Monoclinic La3NOSeS from first principles

This crystal was derived from La3NOS2 (C2/m; itself a constructed crystal) by replacing 50% of the S by Se in an ordered pattern.

We optimised the atoms and lattice with plane-wave r2SCAN, keeping the symmetry. We then ran the hybrid HSE06 on the result. For comparison we relaxed it with PBEsol.

Computing times, on virtual CPUs of a shared Intel Xeon server
Method | k-points | One run
r2SCAN | 6×6×3 | 6.5 min on 4 CPUs
PBEsol | 6×6×3 | 5 min on 2 CPUs
r2SCAN+D3(BJ)-ATM | 6×6×3 | 8.6 min on 1 CPU
HSE06 | 3×3×2 | 3.4 min on 2 CPUs
DD-RSH-CAM | 3×3×2 | 4.6 min on 2 CPUs
One run is the wall time to compute the 14-atom cell from scratch, at fixed geometry with those k-points, plus any analysis of its bands, orbitals and charges, which differs between methods. One run of DD-RSH-CAM leaves out the run for its permittivity.

The formation energy's elemental references include the S8 molecule.

data_La3NOSeS
_symmetry_space_group_name_H-M 'Cm'
_symmetry_Int_Tables_number 8
_cell_length_a 16.037
_cell_length_b 4.13
_cell_length_c 10.088
_cell_angle_alpha 90
_cell_angle_beta 96.21
_cell_angle_gamma 90
loop_
_atom_site_label
_atom_site_fract_x
_atom_site_fract_y
_atom_site_fract_z
N1 0.8958 0 0.1851
N2 0.1014 0 0.8118
O1 0.5296 0 0.1478
O2 0.4677 0 0.8581
S1 0.7893 0 0.8416
Se1 0.2064 0 0.1526
S2 0.6348 0 0.4794
Se2 0.3837 0 0.5144
La1 0.9584 0 0.7345
La2 0.0365 0 0.2749
La3 0.7965 0 0.3282
La4 0.202 0 0.672
La5 0.6121 0 0.9516
La6 0.3857 0 0.0478

Property | r2SCAN | HSE06 | PBEsol
Band gap (eV) | 2.26 | 2.83 | 1.75
Formation energy (eV/atom) | −2.621 | n/a | −2.359
Volume per atom (Å³) | 23.72 | n/a | 22.72
Mean static permittivity | 19.2 | n/a | 20.3
Harmonic-mean electron mass (m_e) | 0.938 | n/a | 0.848

In r2SCAN the conduction edge is mainly La d.

At 0 K, r2SCAN finds no imaginary vibration at the zone centre. Its r2SCAN energy of mixing from La3NOS2 and La3NOSe2 in the C2/m structure is +5 meV/atom.